Relaxed surfaces of ZnRuS4 (P21/c)

Miller indices refer to the conventional cell with roughly a = 5.8 Å, b = 5.8 Å, c = 5.8 Å, beta = 90.2°. A slab's termination, or an adsorbate's site, needn't be the most stable one. Unless it was free, the lattice is the bulk crystal's, which may come from another functional.

A (100) slab (4 Ru, 16 S and 4 Zn atoms), relaxed in r2SCAN with the first 12 atoms held:
24
Lattice="5.7671 0 0 0 5.7679 0 0 0 24.3646" pbc="T T F"
S 2.321 0.528 9.981
S 0.562 3.412 9.981
Zn 2.884 2.84 10.659
Zn 0 5.724 10.659
S 5.205 2.268 11.336
S 3.446 5.152 11.336
S 2.219 2.154 13.029
S 0.664 5.038 13.029
Ru 0 2.818 13.568
Ru 2.884 5.702 13.568
S 5.103 0.598 14.107
S 3.548 3.482 14.107
S 2.173 2.164 7.282
S 0.711 5.048 7.282
Ru 2.827 0.021 7.875
Ru 0.057 2.905 7.875
S 5.095 0.669 8.24
S 3.556 3.552 8.24
S 2.325 0.424 15.886
S 0.559 3.308 15.886
Zn 3.059 2.794 16.329
Zn 5.592 5.678 16.329
S 5.243 2.124 17.229
S 3.408 5.008 17.229

A (010) slab (4 Ru, 16 S and 4 Zn atoms), relaxed in r2SCAN:
24
Lattice="5.7679 0 0 -0.0438 5.8189 0 0 0 24.3992" pbc="T T F"
S 2.258 2.337 7.23
S 0.562 5.066 7.222
Zn 2.766 0.075 8.011
Ru 0.067 2.918 7.993
S 5.199 0.647 8.302
S 3.544 3.454 8.521
S 0.66 3.45 10.064
S 2.296 0.687 10.241
Zn 5.71 0.033 10.696
Ru 2.856 2.914 10.758
S 3.402 5.145 11.348
S 5.065 2.368 11.422
S 2.181 2.368 12.977
S 0.518 5.145 13.051
Ru 5.74 2.914 13.641
Zn 2.827 0.033 13.704
S 5.18 0.687 14.158
S 3.544 3.45 14.335
S 0.66 3.454 15.879
S 2.315 0.647 16.097
Zn 5.65 0.075 16.388
Ru 2.951 2.918 16.407
S 5.142 2.337 17.169
S 3.446 5.066 17.177

A (100) slab (8 Ru, 32 S and 8 Zn atoms), relaxed in r2SCAN with the first 16 atoms held:
48
Lattice="8.1564 0 0 0.0011 8.1564 0 0 0 26.0579" pbc="T T F"
S 8.11 0.893 11.336
S 0.893 4.032 11.336
S 4.032 4.971 11.336
S 4.972 8.11 11.336
S 2.779 1.984 13.029
S 6.063 2.779 13.029
S 6.858 6.062 13.029
S 1.985 6.857 13.029
Zn 4.017 4.016 13.706
Zn 8.095 4.016 13.706
Zn 4.017 8.095 13.706
Zn 8.096 8.095 13.706
S 6.049 1.175 14.383
S 1.176 1.97 14.383
S 1.971 5.254 14.383
S 5.254 6.049 14.383
S 1.679 6.984 7.109
S 3.151 2.166 7.216
Zn 4.417 0.007 8.202
Zn 8.148 0.026 8.159
Zn 3.981 4.211 8.167
S 5.439 5.996 8.334
S 6.313 1.398 8.368
S 1.46 2.019 8.439
Zn 0.12 3.888 8.381
S 1.869 5.424 8.468
S 4.036 3.087 10.292
S 7.098 4.023 10.328
S 8.092 7.146 10.3
S 3.095 8.107 10.253
Ru 2.01 1.99 10.782
Ru 6.081 1.986 10.794
Ru 1.965 6.08 10.786
Ru 6.056 6.051 10.789
S 7.13 3.993 16.005
S 3.989 3.053 16.075
S 3.108 8.065 16.127
S 8.037 7.137 16.17
Ru 1.918 1.968 16.479
Ru 1.96 5.987 16.464
Ru 6.053 2.059 16.673
Ru 6.022 5.937 16.729
S 0.921 3.987 17.019
S 3.906 4.948 17.054
S 8.13 0.894 17.194
S 4.925 8.08 17.304
S 6.149 3.054 18.742
S 6.431 5.069 18.767

A (001) slab (4 Ru, 16 S and 4 Zn atoms), relaxed in r2SCAN:
24
Lattice="5.7671 0 0 0 5.8191 0 0 0 24.4078" pbc="T T F"
S 0.682 3.522 7.225
S 3.481 5.222 7.244
Ru 2.861 3.029 7.989
Zn 5.726 5.734 8.021
S 2.274 0.76 8.332
S 5.128 2.433 8.5
S 2.237 3.525 10.067
S 5.195 5.196 10.247
Zn 2.856 0.109 10.698
Ru 0.019 2.963 10.764
S 0.569 0.747 11.353
S 3.575 2.442 11.435
S 0.692 3.529 12.973
S 3.453 5.224 13.055
Ru 2.902 3.008 13.644
Zn 5.739 0.043 13.71
S 2.311 0.775 14.161
S 5.12 2.446 14.341
S 2.244 3.538 15.908
S 5.157 5.211 16.076
Zn 2.842 0.237 16.387
Ru 5.745 2.942 16.419
S 0.597 0.749 17.164
S 3.566 2.449 17.183

A (10-1) slab (6 Ru, 24 S and 6 Zn atoms), relaxed in r2SCAN:
36
Lattice="5.7671 0 0 0 8.1624 0 0 0 27.0465" pbc="T T F"
S 5.419 2.071 7.241
S 3.564 4.805 8.293
S 2.245 3.228 8.549
Ru 5.686 3.928 8.505
Zn 5.487 0.252 8.644
S 3.256 0.11 9.112
S 0.527 6.121 9.428
Zn 2.925 6.271 10.283
S 5.097 2.909 10.395
Ru 2.898 2.033 10.473
S 0.702 1.211 10.608
S 5.241 6.265 11.262
S 2.354 4.058 11.594
S 3.57 0.88 12.418
Ru 0.03 0.028 12.506
Zn 0.053 4.169 12.485
S 2.255 7.346 12.585
S 3.472 4.22 13.348
S 0.589 1.993 13.699
Ru 2.914 6.185 14.54
S 5.138 7.029 14.461
Zn 2.936 2.044 14.562
S 0.686 5.333 14.629
S 5.237 2.154 15.453
S 2.358 8.11 15.784
S 3.586 5.002 16.438
Ru 0.014 4.18 16.573
S 2.214 3.304 16.652
Zn 0.041 8.104 16.763
S 3.411 0.091 17.618
S 0.372 6.103 17.934
Zn 2.604 5.961 18.402
Ru 2.802 2.285 18.541
S 5.129 2.985 18.497
S 0.68 1.408 18.753
S 2.535 4.141 19.805
